Relaxed point defects in Al2BiP (I-42d)

Each is one defect in a periodic cell, named by the atoms that it adds and removes. Nearby atoms may have rearranged, and its site needn't be the most stable one. Unless it was free, the lattice is the bulk crystal's, which may come from another functional.

Si in place of one P atom (Al64Bi32P31Si, charge -1), relaxed in r2SCAN+rVV10:
128
Lattice="0 -11.8027 -11.6503 -11.8027 0 -11.6503 11.8027 0 -11.6503" pbc="T T T"
Al -1.49 -10.658 -30.603
Bi 2.959 -8.85 -29.109
P 0.004 -5.91 -29.119
Al -4.692 -10.32 -27.673
Al 1.152 -10.289 -27.657
Al -1.189 -7.399 -27.675
Bi 2.94 -11.786 -26.227
P -5.895 -8.858 -26.21
P 5.899 -8.852 -26.206
P 0.002 -8.818 -26.171
P 0 -2.952 -26.209
Al -7.378 -10.041 -24.759
Al -1.49 -10.041 -24.769
Al 4.411 -10.05 -24.764
Al -4.416 -7.664 -24.761
Al -1.488 -4.143 -24.761
Al 1.482 -7.647 -24.738
P -8.85 -8.853 -23.3
P -2.95 -8.853 -23.293
P 2.954 -8.851 -23.291
P 8.85 -8.849 -23.297
Bi -0.002 -5.892 -23.3
P 2.95 -2.952 -23.298
Al 7.644 -10.335 -21.866
Al -10.04 -10.327 -21.839
Al -4.141 -10.333 -21.846
Al 1.759 -10.336 -21.849
Al -7.661 -7.373 -21.847
Al -1.763 -7.366 -21.848
Al 4.139 -7.368 -21.841
Al -4.143 -4.432 -21.848
Al 1.75 -4.425 -21.842
Al -1.767 -1.477 -21.839
Bi -5.902 -8.854 -20.389
Bi 11.786 -8.861 -20.387
Bi -0.001 -8.85 -20.393
Bi 5.904 -8.845 -20.391
P -8.854 -5.908 -20.384
P -2.95 -5.897 -20.386
P 2.949 -5.897 -20.385
P 8.852 -5.905 -20.384
Bi 5.896 -2.958 -20.391
Bi 0.013 -2.943 -20.389
Al 1.486 -1.146 -18.954
Al -7.382 -10.613 -18.933
Al -1.47 -10.612 -18.933
Al 4.439 -10.614 -18.936
Al -10.331 -7.11 -18.933
Al -4.432 -7.085 -18.939
Al 1.465 -7.081 -18.933
Al 7.373 -7.084 -18.918
Al -7.372 -4.721 -18.937
Al -1.472 -4.695 -18.936
Al 4.428 -4.718 -18.918
Al -4.423 -1.192 -18.934
Bi 8.855 -8.853 -17.507
Bi -2.954 -8.85 -17.479
Bi 2.953 -8.849 -17.485
P -5.902 -5.903 -17.474
P -0.006 -5.894 -17.47
P 5.9 -5.902 -17.467
Bi -8.85 -2.954 -17.479
Bi -2.959 -2.955 -17.462
Bi 2.946 -2.949 -17.508
P -5.896 0.001 -17.471
Si -0.002 -0.001 -17.46
P 5.894 -0.003 -17.47
Al -4.721 -10.323 -16.022
Al 1.192 -10.318 -16.022
Al -7.082 -7.386 -16.032
Al -1.191 -7.377 -16.02
Al 4.72 -7.387 -16.019
Al -10.613 -4.426 -16.018
Al -4.721 -4.418 -16.033
Al 1.189 -4.405 -16.026
Al 7.082 -4.417 -16.018
Al -7.082 -1.481 -16.023
Al -1.153 -1.518 -16.007
Al 4.691 -1.484 -16.023
P -0.002 -8.851 -14.559
Bi -8.846 -5.905 -14.569
Bi -2.958 -5.899 -14.57
Bi 2.949 -5.902 -14.579
Bi 8.851 -5.904 -14.578
P -5.899 -2.951 -14.556
P 5.893 -2.947 -14.56
Bi -2.94 -0.02 -14.58
P -0.002 -2.988 -14.521
Al -1.482 -10.043 -13.106
Al -4.419 -7.663 -13.111
Al 1.487 -7.662 -13.111
Al -1.482 -4.158 -13.088
Al -7.385 -4.138 -13.111
Al 4.415 -4.142 -13.111
Al -10.323 -1.759 -13.106
Al -4.411 -1.754 -13.114
Al 1.49 -1.766 -13.117
Al 7.376 -1.763 -13.109
Bi -5.902 -5.9 -11.655
Bi 5.9 -5.903 -11.659
Bi -5.89 0 -11.665
Bi 0 -0.001 -11.664
Bi 5.89 0 -11.664
Bi 0.002 -5.912 -11.648
P -2.954 -2.953 -11.641
P 2.951 -2.954 -11.642
P 8.847 -2.952 -11.65
Bi 11.801 0 -11.648
Al -1.752 -7.377 -10.19
Al -4.139 -4.433 -10.191
Al 1.764 -4.44 -10.196
Al -7.646 -1.467 -10.215
Al -1.758 -1.469 -10.198
Al 4.14 -1.472 -10.195
P -8.819 -0.001 -8.77
P 8.816 0.001 -8.77
Bi 0 -2.956 -8.741
Bi 5.899 -2.953 -8.738
P -2.951 -0.002 -8.733
P 2.951 0 -8.733
Al -1.465 -4.723 -7.28
Al -4.441 -1.189 -7.285
Al 1.47 -1.192 -7.283
Bi -2.954 -2.954 -5.834
P -0.001 -0.001 -5.819
Al -1.193 -1.486 -4.372
Bi -2.955 -0.001 -2.919
Bi 2.953 0 -2.919

Si in place of one P atom (Al64Bi32P31Si, atomic moments summing to 0.6 μB), relaxed in r2SCAN+rVV10:
128
Lattice="0 -11.8027 -11.6503 -11.8027 0 -11.6503 11.8027 0 -11.6503" pbc="T T T"
Al -1.508 -10.632 -30.608
Bi 2.925 -8.878 -29.124
P 0.002 -5.906 -29.108
Al -4.699 -10.318 -27.674
Al -1.192 -7.397 -27.669
Al 1.148 -10.32 -27.583
P -5.893 -8.858 -26.205
P 5.891 -8.858 -26.209
P -0.015 -8.821 -26.154
Bi 2.945 -5.909 -26.213
P -0.003 -2.951 -26.206
Al -7.379 -10.044 -24.759
Al -4.416 -7.667 -24.753
Al -1.489 -4.141 -24.762
Al -1.494 -10.041 -24.733
Al 4.416 -10.039 -24.745
Al 1.479 -7.645 -24.722
P 2.949 -8.853 -23.281
P -2.959 -8.848 -23.272
Bi -0.011 -5.886 -23.29
Bi 5.9 -5.903 -23.299
P 2.951 -2.958 -23.303
Al -10.041 -10.328 -21.851
Al 7.641 -10.327 -21.867
Al -4.142 -10.34 -21.833
Al 1.76 -10.337 -21.834
Al -7.666 -7.375 -21.844
Al -1.763 -7.364 -21.832
Al 4.14 -7.371 -21.829
Al -4.142 -4.435 -21.845
Al 1.763 -4.429 -21.841
Al -1.768 -1.475 -21.849
P 8.815 -11.801 -20.427
Bi -5.908 -8.851 -20.385
Bi -0.003 -8.851 -20.385
Bi 5.903 -8.849 -20.385
P -8.851 -5.914 -20.372
P -2.955 -5.893 -20.373
P 2.947 -5.9 -20.379
P 8.852 -5.905 -20.378
Bi -5.899 -2.959 -20.384
Bi 0.009 -2.953 -20.402
Bi 5.894 -2.959 -20.385
Al 1.509 -1.17 -18.962
Al -7.379 -10.626 -18.933
Al -1.469 -10.616 -18.927
Al 4.436 -10.614 -18.928
Al -10.347 -7.102 -18.931
Al -4.432 -7.093 -18.929
Al 1.464 -7.085 -18.926
Al 7.367 -7.081 -18.914
Al -7.373 -4.717 -18.929
Al -1.459 -4.704 -18.93
Al 4.433 -4.725 -18.914
Al -4.429 -1.18 -18.933
Bi -2.955 -8.856 -17.475
Bi 2.952 -8.85 -17.478
Bi 8.85 -8.846 -17.499
P -5.903 -5.905 -17.468
P -0.005 -5.901 -17.46
P 5.899 -5.904 -17.458
Bi -8.851 -2.954 -17.474
Bi 2.947 -2.959 -17.501
Bi 8.847 -2.958 -17.478
Bi -2.933 -2.929 -17.472
P -5.9 0 -17.466
Si -0.001 -0.008 -17.501
P 5.895 -0.006 -17.468
Al -4.717 -10.328 -16.02
Al 1.189 -10.321 -16.02
Al -7.093 -7.384 -16.014
Al -1.192 -7.388 -16.017
Al 4.719 -7.39 -16.013
Al -10.615 -4.42 -16.014
Al -4.714 -4.423 -16.013
Al 1.188 -4.41 -16.02
Al 7.08 -4.418 -16.012
Al -7.088 -1.482 -16.018
Al 4.698 -1.491 -16.026
Al -1.147 -1.49 -15.935
P -0.002 -8.857 -14.556
Bi -2.95 -5.9 -14.565
Bi 2.949 -5.903 -14.574
Bi 8.847 -5.907 -14.571
P -5.896 -2.951 -14.556
P 5.889 -2.95 -14.555
Bi -2.955 -0.002 -14.556
Bi 2.952 -0.009 -14.556
Bi 8.847 -0.005 -14.567
P 0.009 -2.99 -14.503
Al -1.485 -10.045 -13.107
Al -4.429 -7.663 -13.108
Al 1.485 -7.665 -13.114
Al -1.484 -4.163 -13.072
Al -7.378 -4.143 -13.107
Al 4.412 -4.144 -13.104
Al -10.323 -1.761 -13.106
Al -4.418 -1.766 -13.096
Al 1.491 -1.772 -13.083
Al 7.374 -1.763 -13.11
P 2.954 -8.851 -11.652
P -2.957 -8.848 -11.653
Bi 5.899 -5.905 -11.655
P 8.843 -2.955 -11.651
Bi -5.89 0 -11.659
Bi 5.884 -0.006 -11.659
Bi 0.006 -5.92 -11.64
P -2.953 -2.954 -11.631
P 2.956 -2.963 -11.622
Bi -0.001 -0.004 -11.646
Al -1.767 -7.376 -10.191
Al -4.142 -4.434 -10.179
Al 1.761 -4.446 -10.182
Al -7.645 -1.478 -10.217
Al -1.76 -1.474 -10.183
Al 4.139 -1.47 -10.182
Bi -0.015 -8.853 -8.752
P -8.82 -0.002 -8.781
Bi 0.001 -2.96 -8.732
P -2.951 -0.005 -8.723
P 2.949 -0.002 -8.722
Al -1.467 -4.724 -7.274
Al -4.438 -1.195 -7.279
Al 1.467 -1.193 -7.274
P -0.002 -0.003 -5.813
Al -1.193 -1.487 -4.369
Bi 2.95 -0.001 -2.917
Bi -0.004 -0.001 -0.004

Be in place of one Al atom (Al23BeBi12P12, charge +1), loosely relaxed in r2SCAN+rVV10:
48
Lattice="2.9507 -8.8521 -5.8252 2.9507 8.8521 -5.8252 8.8521 -2.9507 5.8252" pbc="T T T"
Bi 5.904 2.84 -8.817
Bi 5.865 -2.942 -8.698
Al 7.386 -1.152 -7.305
Al 4.436 1.124 -7.305
Al 4.452 -4.771 -7.239
Bi 3.017 2.995 -5.867
Bi 8.826 -2.931 -5.828
P 5.866 -0.01 -5.784
Bi 8.837 2.95 -5.807
P 5.88 5.899 -5.791
Bi 3.098 -8.639 -5.695
P 5.796 -5.971 -5.687
Be 4.882 -7.421 -4.362
Al 7.064 -4.431 -4.376
Al 13.057 -4.402 -4.441
Al 10.618 -1.469 -4.402
Al 4.701 -1.502 -4.338
Al 7.064 1.486 -4.344
Al 4.724 4.429 -4.319
P 5.826 -8.754 -2.963
P 11.815 -2.948 -2.962
Bi 8.837 -5.895 -2.923
P 5.889 -2.947 -2.884
Bi 2.902 0.044 -2.866
Bi 8.843 -0.004 -2.923
P 5.879 2.954 -2.861
Al 10.365 -10.031 -1.465
Al 7.344 -7.659 -1.488
Al 4.408 -4.182 -1.482
Al 10.331 -4.139 -1.506
Al 7.373 -1.75 -1.451
Al 10.333 1.765 -1.497
Al 7.38 4.164 -1.452
Al 1.469 -1.767 -1.415
Al 4.392 1.789 -1.381
P 8.832 -8.844 -0.04
Bi 11.809 -5.875 -0.018
P 8.859 -2.95 -0.029
Bi 5.913 0.03 0.023
P 8.876 2.97 -0.027
Al 10.048 -7.401 1.427
Al 7.668 -4.406 1.438
Al 10.054 -1.471 1.409
Al 4.125 -1.427 1.479
Al 7.692 1.516 1.451
P 8.878 -5.87 2.902
Bi 5.91 -2.931 2.924
P 8.888 0.031 2.881

Be in place of one Al atom (Al23BeBi12P12, atomic moments summing to 0.6 μB), relaxed in r2SCAN+rVV10:
48
Lattice="2.9507 -8.8521 -5.8252 2.9507 8.8521 -5.8252 8.8521 -2.9507 5.8252" pbc="T T T"
Bi 5.876 -2.954 -8.707
Al 7.389 -1.153 -7.32
Al 4.441 1.169 -7.317
Al 4.445 -4.765 -7.237
Bi 2.987 2.969 -5.855
Bi 8.822 -2.943 -5.839
P 5.881 -0.007 -5.82
Bi 8.836 2.944 -5.829
P 5.89 5.891 -5.818
Bi 3.074 -8.695 -5.696
P 5.812 -5.99 -5.719
Be 4.84 -7.396 -4.363
Al 7.059 -4.451 -4.388
Al 13.037 -4.404 -4.414
Al 4.703 -1.489 -4.363
Al 10.607 -1.478 -4.395
Al 7.067 1.478 -4.36
Al 4.713 4.433 -4.341
P 5.828 -8.765 -2.989
Bi 3.003 -6.011 -3.021
Bi 8.839 -5.897 -2.92
P 5.894 -2.954 -2.912
P 11.803 -2.951 -2.945
Bi 2.927 0.018 -2.887
Bi 8.841 -0.004 -2.922
P 5.877 2.947 -2.885
Al 7.34 -7.676 -1.495
Al 4.402 -4.173 -1.496
Al 10.33 -4.143 -1.483
Al 7.368 -1.763 -1.455
Al 10.322 1.761 -1.474
Al 7.371 4.15 -1.455
Al 10.357 -10.052 -1.442
Al 1.453 -1.751 -1.413
Al 4.392 1.779 -1.401
P 8.831 -8.849 -0.029
Bi 11.8 -5.898 -0.013
P 8.852 -2.957 -0.017
Bi 5.91 0.013 0.01
P 8.861 2.962 -0.012
Al 7.657 -4.424 1.445
Al 10.047 -1.477 1.434
Al 10.049 -7.405 1.455
Al 4.118 -1.441 1.469
Al 7.679 1.495 1.462
P 8.861 -5.888 2.914
Bi 5.903 -2.939 2.919
P 8.87 0.008 2.902

Be in place of one Al atom (Al63BeBi32P32, charge -1), relaxed in r2SCAN+rVV10:
128
Lattice="0 -11.8027 -11.6503 -11.8027 0 -11.6503 11.8027 0 -11.6503" pbc="T T T"
Al -1.426 -10.581 -30.636
P -0.001 -11.797 -29.136
P 5.883 -11.799 -29.133
P -0.003 -5.909 -29.127
Al -4.717 -10.313 -27.668
Al 1.187 -10.315 -27.689
Al -1.198 -7.384 -27.678
Bi 2.945 -11.8 -26.227
P -5.916 -8.856 -26.195
P -0.003 -8.852 -26.214
P 5.9 -8.853 -26.209
P -0.007 -2.947 -26.201
Al -1.487 -10.039 -24.762
Al 4.416 -10.044 -24.76
Al -4.432 -7.661 -24.752
Al 1.476 -7.662 -24.76
Al -1.491 -4.136 -24.757
Al -7.42 -10.022 -24.721
P -2.955 -8.852 -23.295
P 2.946 -8.853 -23.295
P 8.864 -8.857 -23.291
Bi -5.919 -5.91 -23.289
Bi 0 -5.896 -23.302
P 2.94 -2.937 -23.29
Bi -11.69 -11.712 -23.179
P -8.919 -8.941 -23.213
Be -9.95 -10.337 -21.857
Al -7.705 -7.41 -21.858
Al -1.728 -1.431 -21.882
Al -4.15 -10.336 -21.847
Al 1.758 -10.336 -21.846
Al 7.673 -10.336 -21.846
Al -1.765 -7.368 -21.847
Al 4.138 -7.37 -21.844
Al -4.143 -4.428 -21.846
Al 1.761 -4.421 -21.837
P -8.931 -11.704 -20.463
Bi -11.678 -8.956 -20.522
Bi -5.912 -8.854 -20.393
Bi -0.005 -8.854 -20.39
Bi 5.901 -8.855 -20.393
P -8.861 -5.912 -20.386
P -2.953 -5.9 -20.382
P 2.949 -5.901 -20.38
P 8.856 -5.916 -20.387
Bi -0.008 -2.941 -20.391
P -2.941 -0.002 -20.386
Al -7.409 -10.632 -18.971
Al -10.381 -7.123 -18.979
Al 1.482 -1.141 -18.981
Al -1.473 -10.619 -18.928
Al 4.431 -10.614 -18.931
Al -4.439 -7.095 -18.936
Al 1.469 -7.093 -18.928
Al 7.371 -7.091 -18.928
Al -7.382 -4.724 -18.939
Al -1.463 -4.714 -18.933
Al 4.434 -4.705 -18.932
Al -4.428 -1.179 -18.936
Bi -2.952 -8.851 -17.474
Bi 2.947 -8.856 -17.471
Bi 8.86 -8.864 -17.497
Bi -8.857 -8.844 -17.5
P -5.907 -5.903 -17.471
P -0.002 -5.908 -17.462
P 5.897 -5.902 -17.467
Bi -2.954 -2.951 -17.481
Bi 2.935 -2.934 -17.502
P -5.903 0 -17.466
Al -4.72 -10.33 -16.023
Al 1.189 -10.329 -16.003
Al -7.099 -7.39 -16.025
Al -1.18 -7.396 -16.005
Al 4.709 -7.381 -16.011
Al -10.626 -4.421 -16.019
Al -4.719 -4.421 -16.02
Al 1.196 -4.42 -16.021
Al 7.087 -4.42 -16.02
Al -7.098 -1.478 -16.014
Al -1.182 -1.475 -16.034
Al 4.706 -1.487 -16.031
Bi -2.947 -11.796 -14.555
Bi -8.855 -5.898 -14.567
Bi -2.954 -5.905 -14.568
Bi 8.845 -5.905 -14.565
P -5.906 -2.952 -14.556
P 5.894 -2.952 -14.56
P -0.003 -2.949 -14.564
Bi -2.953 -0.005 -14.573
P 0.002 -8.863 -14.538
Bi 2.936 -5.92 -14.549
Bi -8.856 -0.008 -14.546
Al -1.441 -10.084 -13.058
Al -4.413 -7.675 -13.102
Al 1.5 -7.712 -13.06
Al -7.396 -4.129 -13.098
Al -1.478 -4.144 -13.107
Al 4.417 -4.149 -13.109
Al -4.425 -1.76 -13.102
Al 1.482 -1.762 -13.113
Al 7.383 -1.764 -13.114
Al -10.369 -1.73 -13.065
Bi -5.905 -5.904 -11.661
Bi -0.006 -5.916 -11.655
Bi -5.913 -0.001 -11.654
Bi -0.006 -0.002 -11.657
Bi 5.901 0 -11.655
P -2.953 -2.955 -11.645
P 2.948 -2.953 -11.647
P 8.852 -2.941 -11.642
Al -1.722 -7.417 -10.155
Al -4.141 -4.44 -10.193
Al 1.759 -4.446 -10.204
Al -1.767 -1.472 -10.192
Al 4.137 -1.471 -10.196
Al -7.711 -1.423 -10.178
Bi -5.921 -2.941 -8.762
Bi -0.002 -2.959 -8.745
Bi 5.897 -2.95 -8.735
P -2.956 -0.001 -8.731
P 2.946 -0.002 -8.731
Al -1.477 -4.721 -7.283
Al -4.448 -1.193 -7.287
Al 1.461 -1.193 -7.28
Bi -2.957 -2.951 -5.834
Bi 2.947 -2.955 -5.828
P -0.004 -0.003 -5.812
Al -1.199 -1.485 -4.364

Ag in place of one Al atom (AgAl23Bi12P12, charge -2), loosely relaxed in r2SCAN+rVV10:
48
Lattice="2.9507 -8.8521 -5.8252 2.9507 8.8521 -5.8252 8.8521 -2.9507 5.8252" pbc="T T T"
Bi 5.868 -2.885 -8.788
P 8.913 -0.122 -8.588
Al 4.424 -4.662 -7.347
Al 4.451 1.224 -7.311
Al 7.39 -1.243 -7.226
P 5.97 -5.773 -6
Bi 8.865 -2.987 -5.753
P 5.884 -0.012 -5.822
P 11.848 0.002 -5.774
P 5.863 5.927 -5.824
Bi 2.996 -8.743 -5.719
Al 12.971 -4.364 -4.458
Ag 5.146 -7.361 -4.377
Al 7.046 -4.475 -4.375
Al 4.676 -1.469 -4.364
Al 10.642 -1.476 -4.359
Al 7.116 1.484 -4.417
Al 4.683 4.45 -4.378
Bi 3.021 -5.971 -2.993
P 5.93 2.964 -2.978
Bi 8.818 -5.936 -2.898
P 5.862 -2.969 -2.921
P 11.794 -2.962 -2.896
Bi 2.918 0 -2.883
Bi 8.837 -0.011 -2.918
P 11.769 2.957 -2.907
Al 4.323 -4.151 -1.486
Al 10.312 -4.156 -1.459
Al 7.329 -1.766 -1.457
Al 4.439 1.819 -1.512
Al 10.302 1.762 -1.454
Al 7.368 4.16 -1.476
Al 10.347 -10.063 -1.43
Al 7.4 -7.743 -1.411
Al 1.366 -1.715 -1.389
Bi 5.906 -5.893 -0.065
Bi 11.778 -5.918 0.01
P 8.828 -2.956 -0.014
Bi 5.838 -0.001 -0.014
Bi 11.784 -0.011 -0.005
P 8.812 2.941 -0.014
Al 7.642 -4.443 1.444
Al 7.621 1.466 1.434
Al 4.097 -1.481 1.505
Al 10.018 -1.479 1.461
Al 10.065 -7.401 1.557
Bi 5.92 -2.944 2.897
P 8.821 0.013 2.89

Ag in place of one Al atom (AgAl23Bi12P12, atomic moments summing to 1.3 μB), relaxed in r2SCAN+rVV10:
48
Lattice="2.9507 -8.8521 -5.8252 2.9507 8.8521 -5.8252 8.8521 -2.9507 5.8252" pbc="T T T"
Bi 5.889 -2.9 -8.797
Bi 5.88 2.882 -8.732
P 8.863 -0.153 -8.569
Al 4.402 -4.64 -7.37
Al 4.423 1.102 -7.276
Al 7.359 -1.288 -7.19
P 5.888 -5.775 -5.966
Bi 2.986 2.953 -5.861
Bi 2.936 -8.74 -5.796
Bi 8.879 -3.02 -5.767
P 5.886 -0.038 -5.788
P 11.809 0.013 -5.779
Al 7.036 -4.471 -4.379
Al 12.967 -4.392 -4.429
Al 10.619 -1.484 -4.355
Al 7.094 1.473 -4.379
Al 4.712 4.443 -4.373
Ag 5.093 -7.386 -4.346
Al 4.663 -1.488 -4.347
Bi 8.801 -5.946 -2.917
P 5.877 -2.967 -2.929
P 11.773 -2.983 -2.911
Bi 2.924 0.032 -2.909
Bi 8.839 -0.011 -2.914
P 5.912 2.963 -2.947
Al 10.332 -9.942 -1.465
Al 4.423 -4.158 -1.46
Al 10.278 -4.164 -1.477
Al 7.329 -1.757 -1.459
Al 4.402 1.83 -1.489
Al 10.333 1.752 -1.479
Al 7.381 4.142 -1.48
Al 7.365 -7.715 -1.419
Al 1.474 -1.713 -1.405
Bi 5.913 -5.898 0.007
Bi 11.778 -5.895 -0.018
P 2.955 -2.938 0.008
P 8.83 -2.945 -0.03
Bi 5.845 0.023 -0.024
P 8.852 2.937 -0.037
Al 10.032 -1.473 1.419
Al 7.629 1.494 1.412
Al 10.06 -7.369 1.489
Al 7.695 -4.424 1.452
Al 4.122 -1.455 1.495
P 8.841 0.032 2.848
P 8.873 -5.871 2.94
Bi 5.959 -2.942 2.933

Ag in place of one Al atom (AgAl23Bi12P12, charge +2), relaxed in r2SCAN+rVV10:
48
Lattice="2.9507 -8.8521 -5.8252 2.9507 8.8521 -5.8252 8.8521 -2.9507 5.8252" pbc="T T T"
Bi 5.888 -2.902 -8.805
Bi 5.714 2.902 -8.611
P 8.791 -0.141 -8.537
Al 4.382 -4.63 -7.398
Al 4.412 0.939 -7.259
Al 7.335 -1.328 -7.153
P 5.806 -5.79 -5.945
Bi 3.097 3 -5.942
Bi 8.884 -3.068 -5.765
P 11.765 0.033 -5.8
Bi 8.848 2.992 -5.776
P 5.886 -0.072 -5.739
Al 6.992 -4.496 -4.371
Al 12.955 -4.407 -4.436
Al 10.608 -1.492 -4.362
Al 7.083 1.479 -4.358
Al 4.749 4.463 -4.356
Ag 4.999 -7.382 -4.317
Al 4.649 -1.522 -4.322
Bi 8.786 -5.969 -2.938
P 5.864 -2.989 -2.92
P 11.747 -3.013 -2.928
Bi 8.84 -0.015 -2.93
Bi 2.93 0.059 -2.931
P 5.898 2.964 -2.921
Al 10.331 -9.803 -1.514
Al 10.251 -4.196 -1.493
Al 7.325 -1.761 -1.482
Al 4.367 1.84 -1.471
Al 10.347 1.752 -1.527
Al 7.395 4.141 -1.498
Al 7.312 -7.676 -1.415
Al 4.423 -4.139 -1.422
Al 1.489 -1.68 -1.415
P 8.836 -2.931 -0.067
P 8.879 2.932 -0.073
Bi 11.702 -11.648 -0.034
Bi 11.773 -5.904 -0.025
P 2.954 -2.886 0.035
Bi 5.847 0.022 -0.04
Al 7.723 -4.383 1.444
Al 10.065 -1.482 1.354
Al 7.631 1.516 1.367
Al 10.014 -7.347 1.454
Al 4.094 -1.374 1.504
P 8.877 0.056 2.771
P 8.886 -5.83 2.931
Bi 6.008 -2.901 2.967

Ag in place of one Al atom (AgAl23Bi12P12, charge +4), relaxed in r2SCAN+rVV10:
48
Lattice="2.9507 -8.8521 -5.8252 2.9507 8.8521 -5.8252 8.8521 -2.9507 5.8252" pbc="T T T"
Bi 5.921 -2.964 -8.779
Bi 5.768 2.916 -8.625
P 8.841 -0.195 -8.518
Al 4.366 -4.674 -7.38
Al 4.421 0.959 -7.278
Al 7.317 -1.332 -7.164
P 5.791 -5.84 -5.892
Bi 3.114 2.973 -5.929
Bi 8.914 -3.134 -5.76
P 5.912 -0.069 -5.754
Bi 8.858 2.97 -5.766
Al 6.929 -4.453 -4.372
Al 12.977 -4.435 -4.4
Al 10.617 -1.46 -4.405
Al 4.776 4.422 -4.36
Al 4.653 -1.494 -4.329
Al 7.079 1.458 -4.349
Ag 4.954 -7.413 -4.245
Bi 8.867 -5.883 -2.968
P 5.859 -2.975 -2.889
P 11.773 -3.011 -2.947
Bi 8.881 -0.01 -2.928
Bi 2.938 0.066 -2.925
P 5.903 2.927 -2.91
Al 10.345 -9.838 -1.524
Al 7.321 -7.637 -1.461
Al 10.276 -4.127 -1.482
Al 7.339 -1.734 -1.48
Al 10.378 1.741 -1.506
Al 4.374 1.821 -1.45
Al 7.419 4.076 -1.506
Al 4.416 -4.109 -1.395
Al 1.531 -1.693 -1.417
P 8.847 -2.916 -0.057
P 8.92 2.926 -0.06
Bi 11.728 -11.67 -0.03
P 8.853 -8.79 -0.008
Bi 11.789 -5.916 -0.027
Bi 5.863 0.022 -0.028
P 2.956 -2.892 0.058
Al 10.01 -7.316 1.443
Al 7.756 -4.395 1.44
Al 10.074 -1.482 1.361
Al 7.659 1.504 1.36
Al 4.131 -1.4 1.498
P 8.882 0.032 2.775
P 8.905 -5.838 2.953
Bi 6.004 -2.95 2.966

Ag in place of one Al atom (AgAl23Bi12P12, charge -1, atomic moments summing to 0.7 μB), loosely relaxed in r2SCAN+rVV10:
48
Lattice="2.9507 -8.8521 -5.8252 2.9507 8.8521 -5.8252 8.8521 -2.9507 5.8252" pbc="T T T"
Bi 5.879 -2.897 -8.808
Bi 5.935 2.895 -8.729
P 8.899 -0.124 -8.532
Al 4.415 -4.654 -7.371
Al 4.438 1.128 -7.302
Al 7.37 -1.281 -7.203
P 5.922 -5.762 -5.969
Bi 2.977 2.953 -5.87
Bi 8.878 -3.007 -5.757
P 5.886 -0.034 -5.802
Bi 3.019 -8.719 -5.708
Al 12.987 -4.378 -4.481
Al 7.051 -4.468 -4.374
Al 10.644 -1.483 -4.366
Al 7.101 1.476 -4.396
Al 4.707 4.447 -4.383
Ag 5.167 -7.349 -4.308
Al 4.663 -1.475 -4.348
P 5.914 2.962 -2.963
Bi 8.812 -5.947 -2.908
P 5.88 -2.96 -2.925
P 11.791 -2.988 -2.922
Bi 2.913 0.016 -2.891
Bi 8.842 -0.015 -2.929
Al 10.295 -4.159 -1.478
Al 7.334 -1.753 -1.457
Al 4.41 1.829 -1.498
Al 10.317 1.757 -1.486
Al 7.375 4.156 -1.489
Al 10.381 -10.045 -1.445
Al 7.416 -7.731 -1.384
Al 4.416 -4.141 -1.45
Al 1.391 -1.708 -1.393
P 8.917 -8.868 0.047
Bi 5.924 -5.902 -0.009
Bi 11.79 -5.9 -0.02
P 2.93 -2.932 -0.009
P 8.834 -2.947 -0.028
Bi 5.836 0.021 -0.023
P 8.832 2.936 -0.041
Al 10.04 -1.473 1.426
Al 7.629 1.481 1.419
Al 10.084 -7.386 1.499
Al 7.67 -4.418 1.455
Al 4.09 -1.448 1.491
P 8.856 -5.894 2.909
Bi 5.931 -2.921 2.91
P 8.836 0.02 2.856

Ag in place of one Al atom (AgAl23Bi12P12, charge +1, atomic moments summing to 0.6 μB), relaxed in r2SCAN+rVV10:
48
Lattice="2.9507 -8.8521 -5.8252 2.9507 8.8521 -5.8252 8.8521 -2.9507 5.8252" pbc="T T T"
Bi 5.878 -2.903 -8.808
Bi 5.795 2.895 -8.648
P 8.813 -0.125 -8.516
Al 4.385 -4.638 -7.392
Al 4.412 0.997 -7.274
Al 7.334 -1.318 -7.164
P 5.833 -5.768 -5.941
Bi 3.044 2.987 -5.919
Bi 2.939 -8.688 -5.797
Bi 8.877 -3.044 -5.759
P 5.87 -0.062 -5.754
P 11.807 0.009 -5.794
Bi 8.85 2.97 -5.787
Al 12.976 -4.399 -4.464
Al 7.013 -4.472 -4.372
Al 10.619 -1.486 -4.367
Al 7.075 1.477 -4.367
Al 4.728 4.453 -4.367
Ag 5.069 -7.354 -4.29
Al 4.639 -1.508 -4.323
Bi 8.783 -5.963 -2.931
P 5.861 -2.976 -2.917
P 11.763 -3.007 -2.937
Bi 8.832 -0.017 -2.932
Bi 2.905 0.052 -2.917
P 5.89 2.964 -2.933
Al 10.341 -9.909 -1.503
Al 10.259 -4.182 -1.5
Al 7.315 -1.749 -1.47
Al 4.369 1.839 -1.476
Al 10.329 1.754 -1.524
Al 7.378 4.149 -1.497
Al 7.353 -7.695 -1.396
Al 4.427 -4.145 -1.429
Al 1.456 -1.698 -1.415
P 8.829 -2.935 -0.063
P 8.859 2.937 -0.07
Bi 11.773 -5.894 -0.032
P 2.933 -2.911 0.015
Bi 5.832 0.038 -0.035
Al 7.69 -4.381 1.441
Al 10.047 -1.474 1.369
Al 7.626 1.51 1.383
Al 10.04 -7.358 1.457
Al 4.075 -1.39 1.491
P 8.855 0.047 2.795
P 8.869 -5.845 2.914
Bi 5.94 -2.902 2.926
